Relaxed structures from a DFT study of these cases:
- tetrakis(dimethylamido)hafnium adsorbed on a full inhibitor layer of methoxytrimethylsilane (bound by SiMe3(OMe) → SiC4H11O* + ½ H2; 2.7 per nm²) on bare W(110)
- the reaction Hf(NMe2)4 → C8H23HfN4* + H* (by C-H scission; Hf(NMe2)4 = tetrakis(dimethylamido)hafnium) at a full inhibitor layer of methoxytrimethylsilane (bound by SiMe3(OMe) → SiC4H11O* + ½ H2; 2.7 per nm²) on bare W(110)
- the reaction [C4H11OSi]* + Hf(NMe2)4 → NMe2* + [C4H11OSi]Hf(NMe2)3* (Hf(NMe2)4 = tetrakis(dimethylamido)hafnium) at a full inhibitor layer of methoxytrimethylsilane (bound by SiMe3(OMe) → SiC4H11O* + ½ H2; 2.7 per nm²) on bare W(110)
- the reaction Hf(NMe2)4 → Hf(NMe2)3* + NMe2* (Hf(NMe2)4 = tetrakis(dimethylamido)hafnium) at a full inhibitor layer of methoxytrimethylsilane (bound by SiMe3(OMe) → SiC4H11O* + ½ H2; 2.7 per nm²) on bare W(110)
- tetrakis(dimethylamido)hafnium adsorbed on a full inhibitor layer of methoxytrimethylsilane (bound by SiMe3(OMe) → SiC4H11O* + ½ H2; 2.7 per nm²), less one molecule per cell, on bare W(110)
- the reaction Hf(NMe2)4 → C8H23HfN4* + H* (by C-H scission; Hf(NMe2)4 = tetrakis(dimethylamido)hafnium) at a full inhibitor layer of methoxytrimethylsilane (bound by SiMe3(OMe) → SiC4H11O* + ½ H2; 2.7 per nm²), less one molecule per cell, on bare W(110)

They can include metastable forms and reference structures, such as a clean host or a free molecule. Learned potentials proposed many of the starting structures, and made any amorphous part.

A slab (C12H33O3Si3W84), relaxed in r2SCAN+rVV10 with the first 42 atoms held:
135
Lattice="12.9382 0 0 -5.9863 11.47 0 0 0 25" pbc="T T F"
W 3.862 0.273 6
W 11.586 0.819 6
W 6.373 1.365 6
W 1.159 1.912 6
W 8.883 2.458 6
W 3.669 3.004 6
W -1.545 3.55 6
W 6.179 4.096 6
W 0.965 4.643 6
W 8.69 5.189 6
W 3.476 5.735 6
W -1.738 6.281 6
W 5.986 6.827 6
W 0.772 7.374 6
W 8.497 7.92 6
W 3.283 8.466 6
W -1.931 9.012 6
W 5.793 9.558 6
W 0.579 10.104 6
W -4.635 10.651 6
W 3.09 11.197 6
W 0 0 8.235
W 7.724 0.546 8.235
W 2.51 1.092 8.235
W 10.235 1.639 8.235
W 5.021 2.185 8.235
W -0.193 2.731 8.235
W 7.531 3.277 8.235
W 2.317 3.823 8.235
W 10.042 4.37 8.235
W 4.828 4.916 8.235
W -0.386 5.462 8.235
W 7.338 6.008 8.235
W 2.124 6.554 8.235
W -3.09 7.101 8.235
W 4.635 7.647 8.235
W -0.579 8.193 8.235
W 7.145 8.739 8.235
W 1.931 9.285 8.235
W -3.283 9.832 8.235
W 4.441 10.378 8.235
W -0.772 10.924 8.235
W 6.186 4.117 10.447
W 3.867 0.276 10.461
W 11.589 0.815 10.461
W 6.374 1.384 10.475
W 1.156 1.918 10.481
W 8.887 2.446 10.467
W 3.674 3.007 10.481
W -1.548 3.548 10.475
W 0.971 4.643 10.486
W 8.681 5.18 10.494
W 3.462 5.726 10.476
W -1.74 6.275 10.47
W 5.991 6.838 10.486
W 0.758 7.374 10.45
W 8.489 7.902 10.478
W 3.284 8.466 10.473
W -1.937 9.015 10.473
W 5.796 9.568 10.492
W 0.581 10.105 10.464
W -4.638 10.649 10.475
W 3.096 11.196 10.474
W 7.679 0.506 12.647
W 2.531 1.079 12.612
W 10.233 1.642 12.632
W 5.002 2.19 12.634
W -0.215 2.718 12.627
W 4.81 4.892 12.581
W -0.36 5.457 12.632
W 2.144 6.548 12.648
W -3.061 7.109 12.623
W 4.634 7.673 12.636
W -0.554 8.175 12.618
W 1.907 9.281 12.618
W -3.243 9.826 12.604
W -0.769 10.938 12.636
W 7.551 3.289 12.703
W 10.103 4.415 12.654
W 7.115 8.754 12.669
W 4.387 10.355 12.709
W -5.971 11.468 12.707
W 2.274 3.767 12.78
W 7.366 6.056 12.775
C 8.56 1.864 14.111
C 3.781 6.303 14.316
H 7.834 1.055 14.531
H 4.524 5.438 14.529
C 7.144 10.279 14.635
H 7.074 9.147 14.713
H 4.324 7.17 14.789
O 7.301 5.873 14.95
H 9.166 2.047 15.005
Si 7.87 4.224 15.004
O 4.379 10.287 15.01
O 2.411 4.033 15.059
H -4.817 10.507 15.083
H 10.439 4.13 15.178
H 2.643 9.212 15.247
H 11.662 1.733 15.537
H 0.135 5.968 15.501
H 2.031 2.095 15.614
Si 2.604 5.625 15.625
H 0.633 3.194 15.721
C 3.176 10.032 15.745
H 2.537 10.914 15.744
C 9.581 4.384 15.822
H 8.358 7.412 15.849
Si 5.802 10.731 15.826
C 1.709 3.099 15.894
H 0.943 7.448 15.95
H 6.582 7.512 15.916
H 5.722 3.397 15.97
C 7.435 6.837 15.979
C 0.958 6.366 16.099
H 9.755 5.407 16.163
C 6.75 3.476 16.331
C 11.688 1.035 16.376
H 7.088 2.466 16.579
H 9.655 3.721 16.691
H 3.416 9.738 16.769
H 1.947 3.291 16.944
H 10.789 1.181 16.985
H -0.391 1.279 17.008
H 4.603 5.129 17.036
H 7.435 6.34 16.953
C 3.616 5.565 17.199
H 0.764 6.157 17.157
H 6.759 4.061 17.257
H 5.514 8.692 17.283
C 5.867 9.717 17.41
H 3.757 6.593 17.554
H 6.904 9.661 17.753
H 3.126 5.018 18.007
H 5.285 10.174 18.213

A slab (C20H57HfN4O3Si3W84), relaxed in r2SCAN+rVV10 with the first 42 atoms held:
172
Lattice="12.9382 0 0 -5.9863 11.47 0 0 0 27.5" pbc="T T F"
W 3.862 0.273 6
W 11.586 0.819 6
W 6.373 1.365 6
W 1.159 1.912 6
W 8.883 2.458 6
W 3.669 3.004 6
W -1.545 3.55 6
W 6.179 4.096 6
W 0.965 4.643 6
W 8.69 5.189 6
W 3.476 5.735 6
W -1.738 6.281 6
W 5.986 6.827 6
W 0.772 7.374 6
W 8.497 7.92 6
W 3.283 8.466 6
W -1.931 9.012 6
W 5.793 9.558 6
W 0.579 10.104 6
W -4.635 10.651 6
W 3.09 11.197 6
W 0 0 8.235
W 7.724 0.546 8.235
W 2.51 1.092 8.235
W 10.235 1.639 8.235
W 5.021 2.185 8.235
W -0.193 2.731 8.235
W 7.531 3.277 8.235
W 2.317 3.823 8.235
W 10.042 4.37 8.235
W 4.828 4.916 8.235
W -0.386 5.462 8.235
W 7.338 6.008 8.235
W 2.124 6.554 8.235
W -3.09 7.101 8.235
W 4.635 7.647 8.235
W -0.579 8.193 8.235
W 7.145 8.739 8.235
W 1.931 9.285 8.235
W -3.283 9.832 8.235
W 4.441 10.378 8.235
W -0.772 10.924 8.235
W 11.59 0.808 10.442
W 3.874 0.283 10.497
W 6.364 1.366 10.495
W 1.158 1.916 10.475
W 8.888 2.454 10.472
W 3.673 3.016 10.495
W -1.547 3.542 10.468
W 6.181 4.126 10.473
W 0.97 4.64 10.464
W 8.682 5.177 10.497
W 3.467 5.74 10.457
W -1.739 6.276 10.466
W 5.992 6.832 10.482
W 0.77 7.383 10.453
W 8.495 7.896 10.472
W 3.286 8.476 10.459
W -1.917 9.029 10.471
W 5.8 9.56 10.477
W 0.579 10.104 10.477
W -4.636 10.651 10.47
W 3.087 11.195 10.468
W 7.68 0.499 12.647
W 10.255 1.597 12.615
W -0.203 2.716 12.622
W -0.358 5.472 12.593
W 2.132 6.593 12.584
W -3.042 7.112 12.611
W 4.626 7.62 12.606
W -3.265 9.788 12.572
W 2.555 1.106 12.66
W 5.001 2.252 12.668
W 7.617 3.269 12.698
W 2.278 3.843 12.7
W 10.13 4.403 12.701
W 4.84 4.944 12.656
W -0.562 8.195 12.659
W 7.12 8.752 12.661
W 1.884 9.273 12.655
W 4.393 10.349 12.661
W 6.927 11.447 12.683
W 7.388 6.04 12.784
W -0.762 10.964 12.879
H 0.777 1.344 13.701
C 8.613 1.836 14.101
C -2.649 11.023 14.348
H 7.892 1 14.512
C 4.947 3.868 14.6
H -1.971 4.539 14.581
C 7.055 10.31 14.636
H 2.748 0.436 14.727
H 5.05 2.756 14.712
H 7.106 9.17 14.699
H -3.229 10.113 14.663
Si 8.277 4.235 14.913
O 4.34 10.131 14.884
H 9.211 1.98 15.007
H 5.881 4.252 15.012
O 7.582 5.836 14.989
H 2.636 8.989 14.993
N -1.329 11.029 14.953
O 2.192 3.914 15.062
H -4.961 10.631 15.123
H 0.266 3.239 15.225
C 10.116 4.484 15.324
H 0.92 6.754 15.366
H 3.306 6.825 15.377
H 11.494 1.612 15.534
H -0.201 5.408 15.498
C 3.112 9.819 15.539
H 2.463 10.689 15.528
H 8.955 7.253 15.599
H 4.123 1.458 15.664
H 5.845 1.099 15.764
H 1.5 2.102 15.816
C 1.213 3.157 15.772
Si 3.648 4.386 15.794
H -2.727 5.437 15.844
Si 5.674 10.626 15.8
C 4.85 0.672 15.879
C 8.003 6.817 15.922
H 10.447 3.678 15.986
H 7.248 7.601 15.964
C 0.248 6.246 16.063
H 4.84 6.465 16.147
Hf -0.649 9.136 16.057
C 3.773 6.213 16.152
H -3.75 9.207 16.219
C 11.462 0.916 16.376
H 6.794 2.86 16.45
C 7.654 3.517 16.575
N -0.737 7.15 16.6
H 3.307 9.482 16.555
H 1.077 3.55 16.781
H 4.698 0.352 16.918
H 10.514 1.04 16.909
H 0.864 5.801 16.865
H 8.119 6.365 16.912
H 7.109 0.215 16.963
H 12.263 1.174 17.077
H 8.445 2.942 17.065
H 3.353 6.478 17.126
H 5.487 8.509 17.127
C -3.507 9.561 17.22
H 7.358 4.316 17.262
N 0.909 9.604 17.316
C 5.699 9.559 17.343
H -3.96 10.563 17.34
H 3.506 2.488 17.484
C 3.718 3.557 17.481
N -2.088 9.575 17.458
H -1.696 5.525 17.568
C -1.396 6.565 17.749
C 1.312 10.938 17.73
H 6.689 9.612 17.806
H 4.724 3.693 17.889
H -4.024 8.894 17.931
H -2.283 7.137 18.022
H 1.219 7.628 17.986
H 2.389 10.972 17.95
H 4.979 9.899 18.092
H 3.024 4.039 18.176
C 1.457 8.65 18.268
H 2.553 8.743 18.337
H -0.727 6.545 18.627
H 0.794 11.259 18.648
C -1.852 9.88 18.852
H -0.791 9.882 19.086
H -2.266 10.866 19.124
H 1.07 8.824 19.285
H -2.341 9.143 19.51

A slab (C20H57HfN4O3Si3W84), relaxed in r2SCAN+rVV10 with the first 42 atoms held:
172
Lattice="12.9382 0 0 -5.9863 11.47 0 0 0 27.5" pbc="T T F"
W 3.862 0.273 6
W 11.586 0.819 6
W 6.373 1.365 6
W 1.159 1.912 6
W 8.883 2.458 6
W 3.669 3.004 6
W -1.545 3.55 6
W 6.179 4.096 6
W 0.965 4.643 6
W 8.69 5.189 6
W 3.476 5.735 6
W -1.738 6.281 6
W 5.986 6.827 6
W 0.772 7.374 6
W 8.497 7.92 6
W 3.283 8.466 6
W -1.931 9.012 6
W 5.793 9.558 6
W 0.579 10.104 6
W -4.635 10.651 6
W 3.09 11.197 6
W 0 0 8.235
W 7.724 0.546 8.235
W 2.51 1.092 8.235
W 10.235 1.639 8.235
W 5.021 2.185 8.235
W -0.193 2.731 8.235
W 7.531 3.277 8.235
W 2.317 3.823 8.235
W 10.042 4.37 8.235
W 4.828 4.916 8.235
W -0.386 5.462 8.235
W 7.338 6.008 8.235
W 2.124 6.554 8.235
W -3.09 7.101 8.235
W 4.635 7.647 8.235
W -0.579 8.193 8.235
W 7.145 8.739 8.235
W 1.931 9.285 8.235
W -3.283 9.832 8.235
W 4.441 10.378 8.235
W -0.772 10.924 8.235
W 0.76 7.376 10.45
W 3.866 0.271 10.472
W 11.587 0.815 10.459
W 6.367 1.371 10.484
W 1.149 1.92 10.475
W 8.884 2.447 10.468
W 3.671 3.009 10.486
W -1.548 3.549 10.477
W 6.193 4.114 10.452
W 0.975 4.645 10.484
W 8.678 5.178 10.502
W 3.468 5.731 10.473
W -1.74 6.276 10.462
W 5.995 6.837 10.492
W 8.493 7.904 10.477
W 3.284 8.459 10.471
W -1.924 9.027 10.476
W 5.798 9.565 10.491
W 0.584 10.095 10.459
W -4.632 10.652 10.472
W 3.093 11.194 10.471
W 7.681 0.493 12.617
W 2.511 1.093 12.63
W 10.211 1.64 12.64
W 5.028 2.25 12.616
W -0.206 2.733 12.638
W 10.112 4.407 12.641
W 4.827 4.917 12.601
W -0.36 5.449 12.621
W -3.045 7.116 12.612
W 4.639 7.665 12.64
W -0.543 8.177 12.613
W 1.899 9.271 12.63
W -3.269 9.818 12.595
W 2.15 6.546 12.653
W 7.117 8.772 12.677
W 4.365 10.33 12.68
W 6.926 11.449 12.725
W 7.574 3.292 12.751
W 2.271 3.759 12.754
W 7.369 6.047 12.787
W -0.77 10.924 12.798
H 11.95 1.409 13.738
C 8.533 1.821 14.123
C 3.774 6.289 14.332
C -2.652 11.176 14.385
H 7.874 0.909 14.486
H 4.54 5.434 14.538
H 4.403 2.031 14.632
H 2.702 0.587 14.712
H 7.019 9.189 14.706
C 7.001 10.331 14.682
H 4.318 7.173 14.779
H -3.116 10.3 14.9
N -1.26 11.392 14.863
H 9.103 1.971 15.043
Si 7.902 4.254 15.048
O 7.6 5.979 14.966
H -1.978 7.551 14.954
H 2.654 8.95 15.032
O 4.259 10.237 14.971
O 2.358 4.04 15.13
H -5 10.612 15.173
C 4.96 1.296 15.291
H 6.021 1.519 15.287
H 0.241 6.335 15.354
H 10.44 4.298 15.459
H 2.309 10.62 15.545
H 1.579 2.21 15.645
C 3.042 9.82 15.589
H 0.412 3.542 15.679
Si 2.615 5.636 15.655
H 11.484 1.688 15.775
C 1.444 3.258 15.914
H 7.453 7.801 15.875
Si 5.631 10.651 15.87
C 9.52 4.17 16.041
C 7.12 6.775 16.029
H -3.323 7.129 16.036
C -2.237 7.275 15.987
H 5.643 3.735 16.053
C 1.015 6.465 16.109
H 6.028 6.749 16.066
H -1.76 6.311 16.186
H 1.166 7.542 16.22
H 4.523 1.514 16.277
C 6.674 3.749 16.405
C 11.494 0.915 16.543
H 9.595 3.218 16.572
H 3.219 9.522 16.625
Hf -1.015 10.119 16.598
H 6.926 2.752 16.767
H 9.499 4.955 16.803
N -1.786 8.286 16.907
H 1.647 3.4 16.98
H 7.522 6.415 16.98
H 7.107 0.776 17.07
H 10.586 1.012 17.147
H 0.66 6.074 17.071
H 12.339 1.107 17.213
H 4.52 5.078 17.215
H 5.374 8.505 17.156
H -3.942 9.915 17.237
H 6.745 4.416 17.27
C 3.55 5.568 17.28
C 5.642 9.537 17.387
H 1.634 0.154 17.467
H 3.713 6.594 17.627
N 0.695 10.281 17.689
H 2.5 11.385 17.748
C 7.4 0.058 17.841
H 6.645 9.527 17.824
C -3.727 10.798 17.845
N -2.318 11.125 17.8
H 2.967 5.066 18.058
H 4.96 9.898 18.163
C -2.076 7.895 18.275
H 3.4 1.661 18.423
H -3.151 7.699 18.411
H -1.54 6.973 18.545
H 0.614 8.364 18.55
H 2.211 9.119 18.597
C 3.971 0.755 18.688
H 5.03 1.015 18.65
C 1.131 9.315 18.68
H 7.22 0.522 18.822
H -4.06 10.587 18.875
H -1.79 8.677 18.984
H 3.721 0.512 19.732
H 0.948 9.673 19.704

A slab (C12H33O3Si3W84), relaxed in r2SCAN+rVV10 with the first 42 atoms held:
135
Lattice="12.9382 0 0 -5.9863 11.47 0 0 0 25" pbc="T T F"
W 3.862 0.273 6
W 11.586 0.819 6
W 6.373 1.365 6
W 1.159 1.912 6
W 8.883 2.458 6
W 3.669 3.004 6
W -1.545 3.55 6
W 6.179 4.096 6
W 0.965 4.643 6
W 8.69 5.189 6
W 3.476 5.735 6
W -1.738 6.281 6
W 5.986 6.827 6
W 0.772 7.374 6
W 8.497 7.92 6
W 3.283 8.466 6
W -1.931 9.012 6
W 5.793 9.558 6
W 0.579 10.104 6
W -4.635 10.651 6
W 3.09 11.197 6
W 0 0 8.235
W 7.724 0.546 8.235
W 2.51 1.092 8.235
W 10.235 1.639 8.235
W 5.021 2.185 8.235
W -0.193 2.731 8.235
W 7.531 3.277 8.235
W 2.317 3.823 8.235
W 10.042 4.37 8.235
W 4.828 4.916 8.235
W -0.386 5.462 8.235
W 7.338 6.008 8.235
W 2.124 6.554 8.235
W -3.09 7.101 8.235
W 4.635 7.647 8.235
W -0.579 8.193 8.235
W 7.145 8.739 8.235
W 1.931 9.285 8.235
W -3.283 9.832 8.235
W 4.441 10.378 8.235
W -0.772 10.924 8.235
W 6.185 4.117 10.447
W 0.758 7.375 10.449
W 3.867 0.276 10.462
W 11.59 0.814 10.461
W 6.375 1.384 10.475
W 1.156 1.918 10.482
W 8.888 2.446 10.467
W 3.674 3.008 10.481
W -1.547 3.548 10.475
W 0.972 4.643 10.486
W 8.682 5.18 10.493
W 3.462 5.726 10.476
W -1.739 6.276 10.469
W 5.99 6.838 10.485
W 8.488 7.901 10.478
W 3.283 8.466 10.474
W -1.938 9.015 10.473
W 5.795 9.567 10.491
W 0.581 10.105 10.465
W -4.638 10.649 10.476
W 3.096 11.196 10.474
W 7.68 0.506 12.648
W 2.53 1.079 12.613
W 10.235 1.64 12.63
W 5.003 2.191 12.635
W -0.215 2.718 12.627
W 4.811 4.893 12.582
W -0.36 5.457 12.632
W 2.144 6.546 12.648
W -3.06 7.109 12.622
W 4.631 7.674 12.637
W -0.553 8.173 12.618
W 1.907 9.282 12.618
W -3.243 9.825 12.604
W -0.77 10.94 12.635
W 7.552 3.287 12.702
W 10.103 4.416 12.653
W 7.114 8.751 12.669
W 4.387 10.355 12.709
W -5.971 11.467 12.708
W 2.273 3.767 12.78
W 7.365 6.056 12.774
C 8.564 1.866 14.11
C 3.78 6.301 14.317
H 7.84 1.061 14.537
H 4.524 5.437 14.529
C 7.144 10.277 14.635
H 7.066 9.147 14.717
H 4.321 7.17 14.788
O 7.314 5.873 14.944
H 9.183 2.048 14.995
Si 7.874 4.221 15.002
O 4.381 10.289 15.013
O 2.413 4.033 15.06
H -4.816 10.502 15.082
H 10.451 4.19 15.17
H 2.634 9.23 15.245
H 11.661 1.734 15.549
H 0.136 5.989 15.498
H 2.062 2.089 15.609
Si 2.603 5.624 15.626
H 0.651 3.169 15.735
C 9.584 4.378 15.825
H 8.369 7.41 15.848
C 3.179 10.038 15.751
Si 5.805 10.73 15.829
H 2.549 10.927 15.765
C 1.729 3.088 15.897
H 6.592 7.515 15.9
H 5.728 3.401 15.982
C 7.442 6.837 15.972
H 0.961 7.458 15.963
C 0.962 6.374 16.102
H 9.726 5.386 16.224
C 6.758 3.479 16.336
C 11.688 1.033 16.386
H 7.095 2.468 16.58
H 9.678 3.67 16.655
H 3.42 9.728 16.77
H 1.976 3.277 16.946
H 7.433 6.343 16.948
H 10.788 1.172 16.994
H -0.392 1.275 17.021
H 4.594 5.113 17.046
C 3.611 5.56 17.203
H 0.762 6.159 17.158
H 6.774 4.064 17.263
H 5.522 8.685 17.275
C 5.874 9.71 17.408
H 3.761 6.587 17.554
H 6.912 9.655 17.751
H 3.112 5.022 18.013
H 5.292 10.161 18.215
